Relaxed point defects in W3Te3SSe2 (Pnnm)

Each is one defect in a periodic cell, named by the atoms that it adds and removes. Nearby atoms may have rearranged, and its site needn't be the most stable one. Unless it was free, the lattice is the bulk crystal's, which may come from another functional.

W in place of one Te atom (S8Se16Te23W25, charge -3, atomic moments summing to 0.8 μB), loosely relaxed in r2SCAN+rVV10:
72
Lattice="0 11.6726 0 0 5.8363 -10.1775 -13.8473 0 0" pbc="T T T"
S -2.017 7.644 -10.174
W -10.048 8.347 -10.172
W -3.493 6.704 -8.532
Te -12.219 6.876 -8.531
Se -8.783 6.884 -8.52
Te -1.595 10.541 -8.498
Se -5.086 10.555 -8.481
W -10.407 10.862 -8.531
W -3.481 12.516 -8.53
Te -12.277 12.848 -8.487
Se -8.768 12.774 -8.476
Se -5.077 16.402 -8.466
Te -1.599 16.394 -8.502
W -10.355 16.522 -8.472
Te -8.472 9.854 -6.893
Te -5.374 7.634 -6.774
Se -1.871 7.644 -6.817
W -10.345 7.883 -6.784
W -3.48 9.595 -6.751
Se -11.985 9.821 -6.817
Te -5.347 13.456 -6.768
Se -1.879 13.479 -6.807
Se -11.992 4.015 -6.745
Te -8.457 4.014 -6.706
W -10.367 13.756 -6.73
W -3.472 15.439 -6.747
S -4.918 4.732 -5.085
Te -1.526 4.712 -5.09
W -3.457 6.631 -5.11
Te -12.272 6.938 -5.126
S -8.926 6.923 -5.093
Te -1.523 10.542 -5.089
S -4.922 10.568 -5.088
W -10.376 10.837 -5.118
W -3.451 12.46 -5.089
Te -12.288 12.768 -5.06
S -8.926 12.754 -5.088
W -10.368 5.004 -5.043
Te -8.467 9.843 -3.463
W -10.363 2.039 -3.413
W -3.479 3.762 -3.422
Se -11.998 3.983 -3.375
Te -5.344 7.626 -3.414
Se -1.884 7.643 -3.379
W -10.365 7.904 -3.43
W -3.47 9.613 -3.427
Se -11.984 9.839 -3.426
Te -5.357 13.457 -3.405
Se -1.876 13.474 -3.362
Te -8.483 3.997 -3.275
Te -12.23 1.047 -1.661
Se -8.79 1.057 -1.67
Se -5.082 4.722 -1.694
Te -1.595 4.705 -1.679
W -10.432 5.041 -1.672
Se -8.758 6.925 -1.686
Te -12.301 7.018 -1.69
Se -5.091 10.567 -1.715
Te -1.583 10.558 -1.678
W -10.358 10.692 -1.697
W -3.48 6.682 -1.648
W -3.487 12.52 -1.638
Te -5.478 1.825 0
W -3.489 3.694 -0.002
S -11.897 4.053 -0.005
W -8.62 4.256 -0.029
Te -5.428 7.627 -0.003
S -2.032 7.66 0
W -10.348 7.957 -0.002
W -3.506 9.553 -0.015
S -11.807 9.826 0
Te -8.419 9.861 0

One Te vacancy (S16Se32Te47W48, charge -2), relaxed in r2SCAN+rVV10:
143
Lattice="0 11.6726 10.1775 0 11.6726 -10.1775 -13.8473 0 10.1775" pbc="T T T"
Se -1.865 13.426 -6.799
S -4.905 10.51 -5.09
Te -1.518 10.487 -5.091
W -3.444 12.409 -5.085
Se -1.865 7.588 -3.379
W -3.456 9.549 -3.43
Te -5.346 13.413 -3.411
Se -1.867 13.427 -3.374
W -3.462 15.386 -3.424
Te -1.592 4.661 -1.679
W -3.472 6.633 -1.665
Se -5.059 10.508 -1.714
Te -1.59 10.497 -1.677
W -10.354 10.871 -1.655
W -3.473 12.472 -1.661
Se -5.067 16.342 -1.707
Te -1.589 16.332 -1.678
W -3.471 18.302 -1.662
Se -8.862 12.969 -1.621
S -2.02 1.758 0
W -3.484 3.654 -0.001
Te -5.408 7.57 -0.001
S -2.024 7.592 -0.001
W -3.483 9.49 -0.001
Te -8.414 9.962 0.003
Te -5.413 13.418 -0.002
S -2.02 13.428 -0.002
W -3.478 15.326 -0.001
S -2.022 19.265 -0.002
W -10.42 14.065 0.132
Se -5.061 4.67 1.715
Te -1.591 4.66 1.679
W -3.471 6.633 1.662
Se -8.75 6.982 1.721
Se -5.056 10.508 1.714
Te -1.589 10.497 1.675
W -10.353 10.886 1.662
W -3.471 12.473 1.66
Te -12.266 12.829 1.668
Se -8.781 12.92 1.694
Se -5.066 16.342 1.704
Te -1.587 16.333 1.675
W -3.471 18.303 1.658
Te -1.59 22.166 1.675
Te -8.498 15.7 3.297
Te -5.337 1.74 3.414
W -3.456 3.714 3.432
Te -5.336 7.578 3.414
Se -1.861 7.587 3.375
W -10.359 7.937 3.43
W -3.451 9.548 3.429
Se -11.951 9.899 3.371
Te -8.492 9.936 3.414
Te -5.337 13.413 3.412
Se -1.861 13.428 3.371
W -10.415 13.782 3.434
W -3.458 15.387 3.422
Se -12.026 15.736 3.399
Te -5.341 19.245 3.407
Se -1.865 19.261 3.372
W -3.458 21.218 3.426
Te -8.498 4.064 3.457
S -4.907 4.676 5.091
Te -1.519 4.652 5.095
W -10.39 5.065 5.127
W -3.442 6.573 5.09
Te -12.305 6.993 5.078
S -8.926 6.963 5.107
S -4.898 10.511 5.089
Te -1.511 10.487 5.089
W -10.387 10.904 5.102
W -3.436 12.41 5.085
Te -12.317 12.816 5.106
S -8.936 12.81 5.077
S -4.905 16.347 5.084
Te -1.519 16.328 5.082
W -10.38 16.735 5.061
W -3.445 18.246 5.084
S -8.914 18.635 5.072
Te -12.287 18.67 5.094
W -10.411 2.149 6.702
W -10.368 13.763 6.749
W -3.455 15.386 6.745
Te -8.488 15.738 6.731
W -10.349 19.621 6.744
Se -12.054 4.052 6.758
Te -5.339 7.575 6.766
Se -1.863 7.587 6.803
W -10.39 7.911 6.755
W -3.452 9.548 6.751
Se -11.971 9.877 6.808
Te -8.501 9.872 6.781
Te -5.334 13.411 6.76
Se -1.859 13.428 6.8
Se -11.948 15.735 6.8
Te -5.339 19.251 6.761
Te -8.479 21.621 6.77
Te -8.508 4.058 6.9
Te -12.21 1.194 8.539
W -10.529 4.879 8.52
Se -8.865 6.818 8.51
Te -12.282 6.964 8.489
Se -5.058 10.508 8.461
Te -1.583 10.497 8.501
W -10.365 10.83 8.523
W -3.465 12.468 8.513
Te -12.228 12.82 8.507
Se -8.768 12.793 8.463
Se -5.061 16.343 8.46
W -10.336 16.687 8.51
Te -12.204 18.672 8.501
Se -8.751 18.658 8.462
S -12.042 4.099 10.17
Te -5.41 7.566 10.175
W -10.383 7.952 10.173
W -3.485 9.489 10.175
S -11.819 9.87 10.181
Te -8.44 9.852 10.175
Te -5.403 13.404 10.175
W -10.332 13.823 10.178
S -11.784 15.73 10.177
Te -8.411 15.744 10.182
W -10.32 19.684 10.183
S -11.787 21.582 10.179
W -10.47 4.829 11.798
Se -8.849 6.815 11.834
W -10.358 10.831 11.832
W -3.468 12.469 11.84
W -10.34 16.688 11.845
Te -12.254 6.939 11.864
Se -5.061 10.507 11.889
Te -12.226 12.818 11.852
Se -8.765 12.795 11.894
Te -12.213 18.668 11.85
Se -11.959 9.875 13.548
W -10.374 7.909 13.597
Te -8.491 9.876 13.575
W -10.369 13.753 13.612
Se -11.948 15.731 13.556
W -10.379 10.906 15.259
Te -12.321 12.809 15.259
S -8.923 12.811 15.277
Se -11.95 9.905 16.987

One S vacancy (S15Se32Te48W48, charge -2), relaxed in r2SCAN+rVV10:
143
Lattice="0 11.6726 10.1775 0 11.6726 -10.1775 -13.8473 0 10.1775" pbc="T T T"
Se -1.866 13.427 -6.812
S -4.9 10.516 -5.092
Te -1.514 10.493 -5.09
W -3.438 12.413 -5.093
Se -1.865 7.59 -3.371
W -3.454 9.552 -3.43
Te -5.334 13.418 -3.42
Se -1.859 13.427 -3.379
W -3.451 15.386 -3.434
Te -1.602 4.656 -1.675
W -3.477 6.634 -1.66
Se -5.062 10.51 -1.719
Te -1.588 10.496 -1.676
W -10.387 10.873 -1.658
W -3.468 12.472 -1.666
Se -8.737 12.792 -1.725
Se -5.057 16.344 -1.722
Te -1.587 16.334 -1.679
W -3.47 18.308 -1.664
W -10.273 13.887 -0.109
S -2.032 1.761 -0.006
W -3.5 3.653 -0.004
Te -5.417 7.574 -0.001
S -2.024 7.594 -0.003
W -3.488 9.488 -0.002
Te -8.461 9.917 0.005
Te -5.405 13.406 -0.005
S -2.018 13.433 -0.004
W -3.483 15.329 -0.004
Te -8.319 15.729 0.035
S -2.02 19.27 -0.004
Te -12.206 12.931 1.592
Se -5.069 4.673 1.714
Te -1.597 4.656 1.667
W -3.476 6.634 1.655
Se -8.821 6.987 1.73
Se -5.066 10.509 1.711
Te -1.591 10.494 1.67
W -10.39 10.863 1.652
W -3.469 12.469 1.655
Se -8.791 12.826 1.676
Se -5.056 16.346 1.713
Te -1.587 16.334 1.672
W -3.468 18.309 1.656
Te -1.591 22.178 1.668
Se -11.903 15.783 3.265
Te -5.343 1.744 3.411
W -3.459 3.714 3.423
Te -8.524 4.08 3.438
Te -5.34 7.578 3.41
Se -1.867 7.589 3.368
W -10.425 7.948 3.448
W -3.458 9.55 3.423
Se -12.005 9.925 3.374
Te -8.539 9.916 3.417
Te -5.337 13.418 3.406
Se -1.864 13.426 3.37
W -10.382 13.772 3.407
W -3.452 15.389 3.427
Te -8.543 15.788 3.376
Te -5.333 19.254 3.412
Se -1.863 19.265 3.372
W -3.452 21.228 3.425
S -4.903 4.676 5.087
Te -1.514 4.653 5.079
W -10.428 5.079 5.099
W -3.441 6.573 5.085
Te -12.353 6.994 5.124
S -8.978 6.975 5.111
S -4.906 10.513 5.083
Te -1.52 10.491 5.084
W -10.429 10.924 5.099
W -3.445 12.411 5.084
S -8.952 12.815 5.083
Te -12.335 12.858 5.058
Te -1.515 16.324 5.094
S -4.905 16.351 5.083
W -10.415 16.776 5.096
W -3.438 18.246 5.088
Te -12.345 18.679 5.071
S -8.959 18.661 5.091
W -3.458 9.551 6.744
W -10.408 13.781 6.737
W -3.463 15.385 6.746
W -10.419 19.621 6.745
W -10.38 2.068 6.773
Te -8.561 4.105 6.826
Te -5.34 7.577 6.76
Se -1.865 7.592 6.798
W -10.415 7.935 6.773
Se -12.006 9.895 6.822
Te -8.535 9.901 6.77
Te -5.346 13.414 6.756
Se -1.871 13.427 6.8
Se -12.004 15.737 6.787
Te -8.528 15.754 6.754
Te -5.337 19.253 6.76
Te -8.536 21.581 6.766
Se -11.948 4.056 6.908
Te -12.262 1.23 8.52
Se -8.827 6.931 8.482
Se -5.065 10.505 8.458
Te -1.593 10.502 8.497
W -10.392 10.858 8.521
W -3.48 12.472 8.512
Te -12.265 12.835 8.498
Se -8.806 12.825 8.458
Se -5.072 16.346 8.457
W -10.399 16.688 8.513
Te -12.276 18.667 8.501
Se -8.817 18.657 8.463
Te -12.254 6.92 8.586
W -10.384 4.936 8.743
Te -5.409 7.571 10.172
W -10.349 8.008 10.223
W -3.485 9.492 10.173
S -11.833 9.889 10.182
Te -8.442 9.929 10.174
Te -5.423 13.405 10.172
W -10.377 13.842 10.179
S -11.845 15.734 10.182
Te -8.464 15.766 10.183
W -10.387 19.676 10.179
S -11.843 21.58 10.176
W -10.312 5.125 11.684
Te -12.282 6.965 11.811
W -10.384 10.861 11.833
W -3.478 12.473 11.832
Se -8.739 7.007 11.914
Se -5.062 10.507 11.889
Te -12.265 12.829 11.856
Se -8.798 12.826 11.892
W -10.398 16.687 11.853
Te -12.273 18.669 11.864
Se -11.99 9.897 13.543
W -10.399 7.935 13.593
Te -8.526 9.917 13.593
W -10.402 13.778 13.61
Se -12.006 15.728 13.57
W -10.419 10.924 15.262
Te -12.329 12.85 15.284
S -8.942 12.815 15.263
Se -11.999 9.922 16.983
